Relaxed structures: HfNCl on In2Se3-oct

In the stack, the two sheets are strained by up to about 3% to share a cell.

The stack (Cl8Hf8In6N8Se9), relaxed in r2SCAN+rVV10:
39
Lattice="7.0569 0 0 3.5285 6.1115 0 0 0 30.41" pbc="T T F"
Se 0 -0.001 7.016
Se 3.528 2.037 7.016
Se 7.057 4.074 7.017
In 2.352 0 8.235
In 5.88 2.037 8.235
In 2.352 4.074 8.235
Se 2.354 0 10.752
Se 5.88 2.037 10.751
Se 2.352 4.073 10.752
In 4.704 0.002 12.43
In 1.178 2.036 12.429
In 4.703 4.073 12.429
Se 0.001 0 13.73
Se 3.53 2.038 13.733
Se 7.053 4.072 13.713
Cl 2.071 1.187 17.17
Cl 5.601 1.191 17.168
Cl 3.84 4.242 17.168
Cl 7.371 4.248 17.194
Hf 3.838 2.207 18.982
Hf 7.366 2.207 18.985
Hf 5.602 5.263 18.985
Hf 9.13 5.262 18.985
N 0.309 0.17 19.447
N 3.838 0.172 19.448
N 2.075 3.225 19.448
N 5.601 3.225 19.448
N 3.839 2.207 21.162
N 7.367 2.207 21.162
N 5.603 5.263 21.162
N 9.131 5.263 21.162
Hf 0.31 0.17 21.622
Hf 3.838 0.17 21.622
Hf 2.075 3.225 21.622
Hf 5.602 3.225 21.622
Cl 2.076 1.19 23.438
Cl 5.605 1.19 23.438
Cl 3.84 4.246 23.438
Cl 7.369 4.246 23.438
